Relaxed point defects in Ge5Se4S (C2/m)

Each is one defect in a periodic cell, named by the atoms that it adds and removes. Nearby atoms may have rearranged, and its site needn't be the most stable one. Unless it was free, the lattice is the bulk crystal's, which may come from another functional.

One interstitial Ge atom (Ge26S5Se20, charge +4), loosely relaxed in r2SCAN:
51
Lattice="4.7521 0 -8.4136 8.3182 0 8.4031 6.5351 -9.8671 -0.0052" pbc="T T T"
Ge 4.805 -0.116 -8.365
Ge 7.703 -2.119 -6.614
Se 12.331 -9.753 -5.904
Se 5.859 -3.934 -5.762
Ge 10.675 -7.989 -5.096
Ge 7.033 -6.377 -4.774
S 8.861 -9.755 -4.255
S 8.698 -1.856 -4.199
S 9.134 -5.404 -3.924
Ge 13.668 -6.129 -3.506
Ge 7.184 -0.16 -3.401
Ge 7.363 -8.336 -3.206
Ge 7.413 -3.74 -3.221
Se 11.727 -7.788 -2.695
Se 5.321 -5.853 -2.56
Se 5.266 -1.915 -2.489
Se 11.954 -3.759 -2.435
Ge 10.185 -5.976 -1.717
Ge 10.245 -2.054 -1.6
Ge 3.572 -0.176 -1.636
Se 14.751 -9.768 -0.881
Se 8.303 -7.743 -0.929
Se 14.725 -5.868 -0.819
Se 1.707 -1.881 -0.779
Se 8.365 -3.75 -0.738
Ge 12.995 -8.066 -0.177
Ge 6.572 -5.978 -0.132
Ge 6.707 -1.979 0.027
Ge 13.115 -4.056 0.11
Se 17.807 -7.758 0.633
Se 11.062 -9.844 0.802
Se 11.204 -5.749 0.89
Se 4.672 -3.864 0.938
Se 11.251 -1.796 0.857
Ge 16.253 -5.923 1.23
Ge 9.469 -8.057 1.722
Ge 9.554 -0.041 1.687
Ge 9.575 -4.01 1.762
Se 13.734 -7.949 2.317
Se 7.663 -5.779 2.525
Se 7.733 -1.766 2.542
Ge 12.162 -6.145 3.313
Ge 6.104 -3.95 3.393
Ge 5.958 -0.126 3.363
Ge 12.485 -2.188 3.465
S 10.454 -7.826 4.106
S 10.694 -3.806 4.272
Ge 9.096 -2.14 5.076
Se 13.665 -9.727 5.778
Ge 11.995 -7.907 6.617
Ge 11.96 -4.046 6.616

One interstitial Ge atom (Ge26S5Se20, charge +2), relaxed in r2SCAN:
51
Lattice="4.7521 0 -8.4136 8.3182 0 8.4031 6.5351 -9.8671 -0.0052" pbc="T T T"
Ge 7.577 -1.814 -6.731
Se 12.531 -9.848 -5.951
Ge 8.579 -4.317 -5.3
Ge 10.557 -7.924 -4.945
S 8.937 -1.637 -4.162
S 9.039 -6.287 -3.984
Ge 7.253 -8.062 -3.392
Ge 7.263 -0.026 -3.425
Ge 6.941 -3.912 -3.133
Se 5.403 -1.906 -2.659
Se 11.848 -3.839 -2.57
Se 11.917 -7.819 -2.538
Se 5.35 -5.822 -2.539
Ge 10.123 -1.992 -1.781
Ge 16.644 -8.027 -1.713
Ge 10.175 -6.084 -1.692
Ge 10.006 -9.857 -1.637
Se 14.833 -9.715 -0.867
Se 8.363 -7.893 -0.865
Se 8.282 -3.89 -0.894
Se 14.822 -5.802 -0.809
Se 1.746 -1.868 -0.832
Ge 6.605 -2.081 -0.082
Ge 13.101 -7.981 -0.028
Ge 6.511 -5.854 -0.008
Ge 13.116 -0.12 -0.031
Ge 13.066 -4.058 0.066
Se 4.845 -3.859 0.544
Se 11.237 -9.795 0.807
Se 11.206 -1.824 0.799
Se 17.737 -7.797 0.852
Se 11.247 -5.834 0.901
Ge 15.939 -6.196 1.492
Ge 9.593 -8.018 1.703
Ge 9.61 -4.022 1.737
Ge 9.618 -0.047 1.701
Se 14.224 -7.738 2.527
Se 7.702 -5.833 2.537
Se 14.002 -3.821 2.473
Se 7.595 -1.908 2.531
Ge 12.482 -5.985 3.332
Ge 12.364 -2.055 3.335
Ge 6.381 -3.959 3.447
Ge 5.878 -0.11 3.454
S 10.595 -3.741 4.081
S 17.143 -9.747 4.164
S 10.61 -7.774 4.202
Ge 9.019 -6.142 4.981
Ge 9.026 -2.081 4.976
Se 13.586 -9.802 5.913
Ge 11.947 -4.024 6.657

One interstitial Ge atom (Ge26S5Se20, charge +3, atomic moments summing to 0.7 μB), relaxed in r2SCAN:
51
Lattice="4.7521 0 -8.4136 8.3182 0 8.4031 6.5351 -9.8671 -0.0052" pbc="T T T"
Ge 7.69 -2.09 -6.657
Se 12.351 -9.755 -5.897
Ge 10.694 -7.963 -5.057
Ge 6.97 -6.247 -4.684
S 8.838 -9.708 -4.237
S 8.707 -1.902 -4.18
S 9.222 -5.51 -3.967
Ge 7.179 -0.202 -3.387
Ge 7.33 -8.298 -3.213
Ge 7.426 -3.772 -3.242
Se 11.778 -7.811 -2.658
Se 11.923 -3.767 -2.5
Se 5.297 -1.927 -2.523
Ge 10.2 -6.003 -1.732
Ge 3.608 -0.143 -1.657
Ge 10.226 -2.066 -1.637
Se 14.736 -9.802 -0.856
Se 8.286 -7.749 -0.929
Se 14.756 -5.829 -0.811
Se 8.354 -3.782 -0.784
Se 1.713 -1.872 -0.795
Ge 13.01 -8.062 -0.123
Ge 6.552 -6.002 -0.094
Ge 6.69 -2.006 -0.011
Ge 13.117 -0.121 0.043
Ge 13.097 -4.01 0.072
Se 17.789 -7.764 0.7
Se 11.122 -9.804 0.789
Se 11.231 -1.814 0.839
Se 11.217 -5.768 0.897
Se 4.644 -3.87 0.891
Ge 16.228 -5.909 1.283
Ge 9.507 -8.045 1.711
Ge 9.517 -0.049 1.687
Ge 9.599 -4.029 1.793
Se 13.821 -7.991 2.359
Se 7.681 -5.792 2.537
Se 14.135 -3.808 2.525
Se 7.733 -1.797 2.532
Ge 12.203 -6.154 3.312
Ge 6.092 -3.975 3.389
Ge 12.458 -2.12 3.405
Ge 5.985 -0.135 3.365
S 10.51 -7.798 4.114
S 10.651 -3.832 4.227
Ge 8.957 -6.111 4.909
Ge 9.068 -2.139 5.037
Se 13.659 -9.711 5.795
Se 13.546 -5.883 5.944
Ge 11.976 -7.923 6.662
Ge 11.908 -4.059 6.666

One interstitial Ge atom (Ge26S5Se20, charge +1, atomic moments summing to 0.6 μB), relaxed in r2SCAN:
51
Lattice="4.7521 0 -8.4136 8.3182 0 8.4031 6.5351 -9.8671 -0.0052" pbc="T T T"
Se 9.445 -7.793 -7.524
Ge 7.617 -1.855 -6.736
Se 12.542 -9.857 -5.961
Ge 8.558 -4.506 -5.064
Ge 10.61 -7.989 -4.971
S 8.931 -1.618 -4.231
S 9.075 -6.425 -3.886
Ge 7.301 -0.01 -3.447
Ge 6.918 -3.899 -3.111
Se 5.403 -1.877 -2.674
Se 11.819 -3.837 -2.611
Se 11.935 -7.816 -2.507
Se 5.355 -5.83 -2.511
Ge 10.105 -2.007 -1.807
Ge 10 -9.861 -1.655
Ge 16.668 -8.018 -1.698
Ge 10.204 -6.079 -1.656
Se 14.845 -9.715 -0.865
Se 14.799 -5.773 -0.912
Se 8.251 -3.885 -0.894
Se 1.729 -1.859 -0.852
Se 8.358 -7.899 -0.826
Ge 6.573 -2.076 -0.088
Ge 13.115 -7.969 -0.02
Ge 6.473 -5.848 0.037
Ge 13.068 -4.034 -0.002
Ge 13.109 -0.096 -0.018
Se 4.796 -3.84 0.563
Se 11.247 -9.767 0.806
Se 11.173 -1.841 0.781
Se 11.271 -5.84 0.932
Ge 15.968 -6.099 1.489
Ge 9.584 -8 1.689
Ge 9.587 -4.04 1.737
Ge 9.573 -0.054 1.692
Se 14.039 -3.803 2.417
Se 14.256 -7.709 2.546
Se 7.669 -5.852 2.539
Se 7.629 -1.85 2.5
Ge 12.377 -2.067 3.288
Ge 12.499 -5.976 3.352
Ge 6.312 -3.933 3.387
Ge 5.883 -0.045 3.418
S 10.596 -3.74 4.045
S 17.148 -9.787 4.181
S 10.654 -7.753 4.242
Ge 9.029 -2.065 4.94
Ge 15.555 -8.106 5.026
Ge 9.009 -6.106 4.999
Se 13.57 -9.836 5.908
Ge 11.946 -4.006 6.653

S in place of one Ge atom (Ge24S6Se20, charge +2), loosely relaxed in r2SCAN:
50
Lattice="4.7521 0 -8.4136 8.3182 0 8.4031 6.5351 -9.8671 -0.0052" pbc="T T T"
Se 9.648 -8.09 -7.534
Se 6.053 -0.067 -5.75
Ge 10.566 -3.785 -5.026
Ge 4.047 -1.785 -5.036
Ge 10.662 -7.744 -4.945
S 8.969 -2.186 -4.211
S 8.985 -6.125 -4.141
Ge 13.667 -9.756 -3.395
Ge 7.161 -7.748 -3.391
Ge 7.146 -3.802 -3.439
Se 11.975 -4.049 -2.579
Se 5.398 -2.11 -2.551
Se 11.97 -8.035 -2.537
Ge 9.98 -5.843 -1.757
Ge 10.03 -1.886 -1.768
Ge 10.054 -9.8 -1.729
Se 14.897 -6.068 -0.855
Se 8.517 -7.877 -0.825
Se 8.35 -4.134 -0.827
Se 8.436 -0.152 -0.787
Ge 13.005 -3.811 -0.071
Ge 6.464 -1.847 -0.062
S 6.336 -9.431 0.036
Ge 13.035 -7.774 -0.014
Ge 6.472 -5.775 -0.025
Se 4.754 -0.14 0.742
Se 11.356 -6.06 0.84
Se 4.806 -4.042 0.846
Se 11.266 -2.119 0.823
Ge 15.972 -5.789 1.61
Ge 2.931 -1.833 1.641
Ge 15.923 -9.865 1.705
Ge 9.466 -7.76 1.678
Ge 9.522 -3.839 1.674
Se 7.749 -6.083 2.546
Se 14.318 -4.103 2.505
Se 7.82 -2.114 2.505
Se 14.33 -8.035 2.58
Ge 12.403 -9.674 3.407
Ge 12.38 -5.757 3.362
S 10.778 -4.102 4.212
S 10.767 -0.196 4.197
S 10.825 -8.061 4.322
Ge 8.929 -5.734 4.983
Ge 8.926 -1.844 4.984
Se 7.065 -0.169 5.701
Se 13.747 -6.065 5.846
Ge 11.818 -7.815 6.646
Ge 11.795 -3.809 6.662
Se 10.117 -2.054 7.567

S in place of one Ge atom (Ge24S6Se20, charge +1, atomic moments summing to 0.7 μB), loosely relaxed in r2SCAN:
50
Lattice="4.7521 0 -8.4136 8.3182 0 8.4031 6.5351 -9.8671 -0.0052" pbc="T T T"
Ge 7.668 -5.772 -6.778
Se 6.05 -0.066 -5.775
Ge 10.576 -3.796 -5.024
Ge 4.054 -1.778 -5.035
Ge 10.636 -7.75 -4.95
S 8.964 -6.136 -4.164
S 8.953 -2.187 -4.205
Ge 13.679 -9.755 -3.412
Ge 7.164 -7.76 -3.383
Ge 7.155 -3.81 -3.435
Se 12.029 -3.999 -2.583
Se 5.421 -2.093 -2.577
Se 11.992 -8.021 -2.544
Ge 10.09 -9.764 -1.727
Ge 10.019 -5.887 -1.728
Ge 10.044 -1.91 -1.739
Se 14.906 -6.046 -0.86
Se 8.559 -7.867 -0.841
Se 8.346 -4.13 -0.836
Se 8.415 -0.147 -0.789
Ge 12.998 -3.816 -0.068
Ge 6.469 -1.858 -0.052
Ge 13.042 -7.772 -0.021
Ge 6.476 -5.799 -0.013
S 19.29 -9.502 0.069
Se 11.374 -6.036 0.815
Se 4.787 -4.048 0.833
Se 11.231 -2.184 0.823
Se 4.777 -0.124 0.754
Se 17.882 -8.084 0.881
Ge 9.462 -7.776 1.649
Ge 2.928 -1.828 1.638
Ge 9.482 -3.865 1.656
Ge 9.417 -0.003 1.723
Se 7.732 -6.09 2.527
Se 14.325 -4.097 2.492
Se 7.754 -2.121 2.509
Se 14.327 -8.035 2.576
Ge 12.41 -9.679 3.422
Ge 12.384 -5.755 3.386
S 10.788 -4.083 4.214
S 10.793 -0.176 4.197
S 10.841 -8.047 4.317
Ge 8.957 -5.708 4.976
Ge 8.903 -1.86 5.003
Se 7.076 -0.151 5.733
Se 13.739 -6.067 5.848
Ge 11.826 -7.808 6.628
Ge 11.804 -3.791 6.666
Se 10.13 -2.035 7.562

Se in place of one Ge atom (Ge24S5Se21, charge +2), relaxed in r2SCAN:
50
Lattice="4.7521 0 -8.4136 8.3182 0 8.4031 6.5351 -9.8671 -0.0052" pbc="T T T"
Se 9.589 -8.043 -7.524
Se 6.037 -0.081 -5.75
Ge 10.566 -3.794 -5.019
Ge 4.05 -1.796 -5.029
Ge 10.661 -7.737 -4.943
S 8.952 -2.182 -4.197
S 8.989 -6.107 -4.141
Ge 13.686 -9.736 -3.401
Ge 7.155 -7.739 -3.401
Ge 7.148 -3.805 -3.436
Se 11.96 -4.067 -2.563
Se 11.969 -8.039 -2.53
Se 5.397 -2.106 -2.546
Ge 10.01 -5.82 -1.766
Ge 10.037 -1.895 -1.772
Ge 10.085 -9.812 -1.738
Se 8.489 -7.899 -0.827
Se 14.891 -6.062 -0.842
Se 8.361 -4.109 -0.831
Se 8.403 -0.145 -0.8
Ge 13.016 -3.809 -0.053
Ge 6.467 -1.852 -0.054
Se 6.416 -9.523 -0.003
Ge 13.028 -7.78 -0.006
Ge 6.479 -5.776 -0.027
Se 11.345 -6.051 0.847
Se 4.787 -4.051 0.845
Se 11.287 -2.104 0.825
Se 4.759 -0.138 0.765
Ge 15.989 -5.786 1.601
Ge 2.934 -1.844 1.643
Ge 9.487 -7.768 1.698
Ge 9.509 -3.832 1.665
Ge 9.402 -0.001 1.703
Se 7.756 -6.062 2.545
Se 14.313 -4.107 2.504
Se 7.795 -2.113 2.514
Se 14.31 -8.033 2.567
Ge 12.391 -9.663 3.385
Ge 12.38 -5.758 3.372
S 10.766 -4.102 4.217
S 10.757 -0.192 4.207
S 10.794 -8.062 4.296
Ge 8.941 -5.744 4.98
Ge 8.938 -1.84 4.969
Se 7.081 -0.149 5.692
Se 13.734 -6.064 5.863
Ge 11.826 -7.808 6.64
Ge 11.815 -3.82 6.653
Se 10.116 -2.065 7.576

Se in place of one Ge atom (Ge24S5Se21, charge +1, atomic moments summing to 0.7 μB), relaxed in r2SCAN:
50
Lattice="4.7521 0 -8.4136 8.3182 0 8.4031 6.5351 -9.8671 -0.0052" pbc="T T T"
Ge 7.682 -5.775 -6.774
Se 6.001 -0.084 -5.824
Ge 10.629 -7.752 -4.958
Ge 10.585 -3.799 -5.01
Ge 4.052 -1.793 -5.024
S 8.974 -6.11 -4.161
S 8.964 -2.184 -4.171
S 2.48 -0.163 -4.197
Ge 13.674 -9.75 -3.431
Ge 7.168 -7.741 -3.393
Ge 7.164 -3.812 -3.424
Se 11.99 -8.026 -2.56
Se 12.044 -3.99 -2.571
Se 5.431 -2.095 -2.562
Ge 10.101 -9.753 -1.759
Ge 10.035 -5.855 -1.735
Ge 3.504 -3.807 -1.737
Ge 10.026 -1.922 -1.747
Se 8.579 -7.845 -0.885
Se 14.906 -6.039 -0.847
Se 8.358 -4.112 -0.813
Se 1.82 -2.045 -0.821
Se 8.39 -0.153 -0.814
Se 19.346 -9.59 -0.03
Ge 13.035 -7.781 -0.014
Ge 6.478 -5.803 -0.002
Ge 13.004 -3.824 -0.048
Ge 6.481 -1.856 -0.04
Se 11.363 -6.037 0.827
Se 4.79 -0.122 0.798
Se 17.823 -8.042 0.861
Se 4.79 -4.052 0.853
Se 11.227 -2.2 0.859
Ge 9.467 -7.772 1.647
Ge 2.917 -1.838 1.635
Ge 15.947 -9.863 1.702
Ge 9.472 -3.876 1.669
Se 7.738 -6.086 2.54
Se 14.332 -4.094 2.512
Se 7.759 -2.121 2.526
Se 14.307 -8.039 2.558
Ge 12.391 -9.663 3.384
Ge 12.385 -5.761 3.394
S 10.788 -4.093 4.248
S 10.806 -8.049 4.26
Ge 8.961 -5.713 4.985
Ge 8.91 -1.863 5.005
Se 7.092 -0.138 5.753
Se 13.731 -6.061 5.863
Ge 11.814 -7.8 6.617

Ge in place of one S atom (Ge26S4Se20, charge -2), relaxed in r2SCAN:
50
Lattice="4.7521 0 -8.4136 8.3182 0 8.4031 6.5351 -9.8671 -0.0052" pbc="T T T"
Ge 7.696 -5.869 -6.657
Ge 7.704 -1.974 -6.705
Se 12.465 -9.862 -5.89
Se 5.999 -4.02 -5.907
Ge 10.56 -7.963 -4.999
Ge 10.649 -3.996 -5.024
S 8.945 -5.907 -4.225
S 8.907 -1.968 -4.192
Ge 2.384 0.001 -4.213
Ge 7.179 -3.935 -3.402
Ge 7.201 -0.018 -3.377
Se 11.91 -7.898 -2.561
Se 5.397 -1.963 -2.558
Se 5.31 -5.834 -2.524
Se 11.89 -3.987 -2.539
Ge 10.028 -9.86 -1.817
Ge 10.103 -5.888 -1.757
Ge 10.093 -1.982 -1.73
Se 14.858 -9.854 -0.88
Se 14.877 -5.924 -0.852
Se 8.336 -7.898 -0.836
Se 8.344 -3.948 -0.847
Se 1.782 -1.946 -0.808
Ge 13.081 -7.933 -0.02
Ge 6.516 -5.947 -0.019
Ge 13.071 -3.922 0
Ge 6.517 -1.952 0.003
Ge 0.005 -0.008 0
Se 17.84 -7.909 0.782
Se 11.275 -5.905 0.823
Se 4.752 -3.94 0.822
Se 11.288 -1.966 0.811
Se 4.764 0 0.856
Ge 9.502 -7.909 1.71
Ge 9.512 -3.992 1.736
Ge 9.558 -0.005 1.8
Se 14.23 -7.897 2.528
Se 7.728 -5.871 2.516
Se 7.707 -1.95 2.539
Ge 12.4 -5.922 3.39
Ge 12.311 -1.832 3.426
Ge 5.876 -0.003 3.357
S 10.71 -7.873 4.173
S 10.698 -3.96 4.189
Ge 15.593 -8.07 4.959
Ge 8.95 -5.903 5.003
Ge 9.018 -1.878 4.989
Se 7.169 -0.01 5.859
Ge 11.91 -4.014 6.635
Ge 11.875 -7.887 6.692

Ge in place of one Se atom (Ge26S5Se19, charge -2), relaxed in r2SCAN:
50
Lattice="4.7521 0 -8.4136 8.3182 0 8.4031 6.5351 -9.8671 -0.0052" pbc="T T T"
Ge 7.673 -5.793 -6.693
Ge 5.953 -0.054 -5.898
Ge 10.878 -8.023 -5.165
Ge 10.578 -3.78 -5.019
Ge 4.137 -1.697 -5.031
S 8.989 -2.154 -4.18
S 8.823 -5.903 -4.116
Ge 13.605 -9.719 -3.532
Ge 7.19 -7.651 -3.404
Ge 7.245 -3.923 -3.438
Se 11.947 -8.02 -2.558
Se 11.964 -4.057 -2.562
Se 5.358 -2.053 -2.515
Ge 10.09 -9.817 -1.759
Ge 10.014 -5.814 -1.779
Ge 3.539 -3.796 -1.727
Ge 10.093 -1.863 -1.736
Se 8.381 -8.002 -0.842
Se 14.916 -6.05 -0.832
Se 8.372 -4.071 -0.819
Se 8.385 -0.121 -0.847
Ge 13.023 -7.768 -0.021
Ge 6.474 -5.81 -0.012
Ge 12.991 -3.891 -0.017
Ge 6.443 -1.841 -0.046
Ge 6.566 -9.722 0.101
Se 17.851 -8.009 0.827
Se 11.337 -6.013 0.813
Se 4.784 -4.057 0.817
Se 11.331 -2.098 0.838
Se 4.767 -0.106 0.83
Ge 15.987 -9.774 1.636
Ge 9.332 -7.885 1.709
Ge 9.507 -3.832 1.686
Ge 2.856 -1.778 1.683
Se 14.282 -8.008 2.519
Se 7.744 -6.046 2.544
Se 14.271 -4.064 2.542
Se 7.758 -2.096 2.533
Ge 12.398 -9.715 3.419
Ge 12.348 -5.767 3.363
S 10.752 -8.081 4.234
S 10.731 -4.139 4.206
S 10.765 -0.147 4.216
Ge 8.961 -5.776 4.992
Ge 8.94 -1.805 4.99
Se 13.72 -6.022 5.872
Se 7.191 -0.113 5.852
Ge 11.826 -7.833 6.661
Se 10.154 -2.082 7.582
